Relaxed structures from a DFT study of an O vacancy near the interface of amorphous HfO2 on amorphous Al2O3

They can include metastable forms and reference structures, such as a clean host or a free molecule. Learned potentials proposed many of the starting structures, and made any amorphous part.

A reaction's end (Al52HHf40O157, charge +1), relaxed in HSE06:
250
Lattice="11 0 0 0 11 0 0 0 23.3476" pbc="T T T"
Al 3.307 7.154 0.039
O 0.747 4.513 0.159
Hf 0.033 6.544 0.26
Hf 1.18 9.498 0.328
Hf 4.689 2.269 0.43
O 2.399 0.167 0.527
O 9.667 3.064 0.517
O 3.751 5.447 0.547
O 7.097 7.255 0.614
Hf 8.162 1.829 0.801
Hf 4.492 9.986 0.993
Hf 8.034 8.936 1.072
O 1.701 7.608 1.209
O 9.999 8.196 1.158
O 4.395 7.81 1.365
O 8.566 10.97 1.481
O 7.448 4.984 1.594
O 0.983 1.941 1.675
O 6.295 9.815 1.807
Hf 5.336 5.798 1.871
O 4.394 1.099 1.995
O 5.045 3.725 1.965
O 10.166 5.612 2.018
Hf 0.057 3.759 2.146
O 0.81 9.898 2.324
O 7.046 1.75 2.623
Hf 2.324 0.707 2.732
O 3.367 9.897 2.654
O 1.625 4.42 3.056
Hf 2.844 7.967 3.105
Hf 10.592 8.419 3.135
O 8.422 9.031 3.17
Hf 8.436 5.266 3.32
O 3.859 6.251 3.337
Hf 7.364 10.875 3.369
O 9.531 3.474 3.532
O 6.588 6.433 3.523
Hf 5.295 2.595 3.659
O 1.076 7.268 3.796
O 3.468 1.81 4.11
O 9.408 6.975 4.178
O 7.085 3.956 4.347
O 1.243 0.818 4.423
O 8.95 0.551 4.48
O 4.545 4.214 4.602
Hf 2.649 5.037 4.591
O 6.319 9.707 4.696
Hf 7.475 7.92 4.755
Hf 8.383 2.496 5.04
O 3.238 8.458 4.989
O 10.696 9.163 5.016
O 6.455 1.541 5.168
Hf 10.742 0.111 5.482
O 1.865 3.446 5.546
Hf 5.806 5.509 5.624
O 7.809 6.011 5.742
O 5.745 7.512 5.864
Hf 10.719 7.152 5.992
Hf 4.667 9.25 6.016
O 4.171 0.216 6.089
Hf 2.623 1.574 6.051
O 10.165 5.111 6.134
O 1.489 6.028 6.055
O 10.292 2.051 6.184
O 8.464 8.629 6.288
O 3.94 5.58 6.718
O 1.404 0.004 6.801
O 4.282 2.751 6.866
O 8.173 3.191 6.891
Hf 0.697 4.089 7.045
Hf 5.623 1.234 7.223
O 1.001 8.197 7.297
O 9.891 10.622 7.445
O 6.381 4.988 7.532
Hf 8.514 5.123 7.474
O 7.703 0.843 7.593
Hf 2.607 6.929 7.722
Hf 7.921 9.845 7.66
O 5.883 10.105 7.692
O 1.647 2.395 7.839
O 9.729 6.948 7.838
O 3.75 8.656 7.869
Hf 9.432 1.798 8.075
Hf 4.697 4.167 8.312
Hf 0.678 9.94 8.334
O 10.102 3.804 8.418
O 1.644 5.226 8.4
O 3.906 0.787 8.685
O 5.893 2.538 8.836
O 4.123 5.982 9.333
O 0.03 0.811 9.37
Hf 4.311 9.912 9.428
O 8.325 9.13 9.45
Hf 2.239 1.635 9.624
O 8.509 5.548 9.572
O 3.289 3.493 9.715
O 2.152 10.318 9.732
Hf 9.494 7.349 9.79
O 2.026 7.241 9.861
O 10.97 8.73 9.885
O 8.9 2.178 9.997
O 5.832 8.508 10.055
Hf 2.246 5.237 10.337
O 5.858 0.06 10.421
Hf 9.623 4.012 10.534
O 0.804 3.823 10.559
Hf 5.465 2.11 10.78
O 5.598 4.134 10.926
Hf 4.724 7.072 10.921
Hf 7.173 9.734 11.098
O 3.637 8.816 11.155
Hf 10.225 0.832 11.296
O 3.67 1.473 11.264
Hf 1.53 8.805 11.301
O 1.27 1.434 11.595
O 8.281 0.288 11.758
O 8.77 8.198 11.762
O 3.294 6.019 11.995
O 6.435 6.579 11.976
O 10.191 2.688 12.106
O 8.341 4.418 12.064
Al 6.638 4.791 12.1
H 9.494 8.808 12.061
O 10.929 10.021 12.122
Al 0.882 3.179 12.227
O 6.444 2.081 12.613
Al 10.719 6.261 12.572
Al 2.72 1.202 12.753
O 1.144 7.415 12.787
O 0.669 4.803 13.033
O 6.822 9.111 12.998
Al 7.603 7.394 13.095
O 2.109 10.457 13.21
Al 8.11 1.364 13.292
O 2.235 2.916 13.359
O 9.089 6.339 13.569
Al 2.752 6.633 13.624
O 4.219 0.658 13.673
O 9.831 0.733 13.655
O 6.648 4.646 13.869
Al 0.335 10.656 13.878
Al 8.434 4.559 14.01
O 3.536 8.221 14.002
Al 5.613 1.583 14.13
O 8.634 2.808 14.279
Al 3.553 10.034 14.279
O 4.417 5.91 14.447
O 7.004 0.505 14.478
Al 1.519 4.1 14.671
Al 6.816 9.753 14.677
O 6.777 7.341 14.77
O 0.859 1.198 14.882
Al 10.217 2.111 14.896
Al 4.895 7.569 15.031
Al 5.417 4.648 15.111
O 1.982 5.833 15.063
O 10.814 9.632 15.218
O 5.234 2.843 15.338
O 10.813 3.836 15.296
O 5.168 9.515 15.296
O 8.221 9.207 15.607
O 8.436 5.207 15.816
O 3.034 10.797 15.794
Al 8.204 7.336 15.943
Al 2.175 1.343 16.047
O 2.377 3.192 15.987
O 9.966 7.096 16.243
O 9.634 1.217 16.311
Al 10.24 5.193 16.44
Al 9.331 10.423 16.353
Al 0.056 8.46 16.518
O 4.315 7.355 16.687
Al 2.271 6.258 16.808
O 5.854 4.896 16.87
Al 4.332 10.328 17.006
Al 5.5 2.426 17.115
O 1.624 7.922 17.159
O 5.284 0.757 17.272
O 7.245 2.855 17.339
Al 7.634 4.655 17.332
O 0.724 5.504 17.346
O 7.348 7.187 17.51
Al 8.499 1.655 17.555
O 10.356 9.713 17.635
O 8.013 10.975 17.608
O 2.472 1.552 17.752
Al 2.537 3.391 17.778
Al 5.605 7.643 17.832
O 9.598 4.38 17.945
O 3.19 5.179 17.886
O 5.525 9.365 18.029
O 2.96 10.075 18.217
O 4.407 3.175 18.392
Al 4.898 4.987 18.44
Al 2.113 8.662 18.696
Al 6.884 10.25 18.707
O 1.174 3.553 18.953
Al 0.156 5.047 19.031
O 9.111 2.055 19.128
O 7.617 5.124 19.066
O 5.308 6.586 19.179
Al 10.694 10.386 19.242
Al 2.678 0.515 19.257
Al 8.005 6.967 19.283
O 9.724 6.877 19.528
O 7.651 8.861 19.515
O 0.853 0.643 19.568
Al 8.82 3.84 19.587
O 0.67 8.99 19.681
O 1.114 6.255 19.976
O 3.047 7.925 19.963
O 6.696 0.432 20.093
Al 1.003 2.319 20.203
O 2.755 2.003 20.284
O 5.351 4.438 20.263
Al 3.977 3.224 20.389
O 9.442 10.789 20.389
Al 8.257 1.285 20.529
Al 0.004 7.557 20.467
O 10.268 4.219 20.55
O 3.764 10.649 20.556
Al 2.684 6.317 20.8
O 7.84 3.047 20.87
Al 5.711 6.092 20.984
O 7.252 6.981 21.004
O 2.986 4.542 21.138
Al 7.236 8.718 21.213
Al 3.969 8.895 21.155
Al 5.275 0.305 21.255
O 5.062 2.251 21.431
O 5.654 9.376 21.533
Al 6.383 3.492 21.644
O 4.315 6.97 21.73
O 0.484 2.42 21.915
Al 9.531 10.63 22.131
O 0.071 8.087 22.184
O 8.468 1.012 22.31
Al 10.369 3.869 22.355
O 6.383 5.097 22.408
O 8.374 9.314 22.435
O 1.935 6.354 22.453
O 9.43 5.532 22.736
O 3.114 8.961 22.805
Al 2.504 4.568 22.908
O 0.064 10.948 22.885
O 5.155 0.38 23.034
O 2.825 2.806 23.242
Al 1.345 1.566 23.282
O 6.615 2.723 23.306
Al 7.758 5.728 23.332
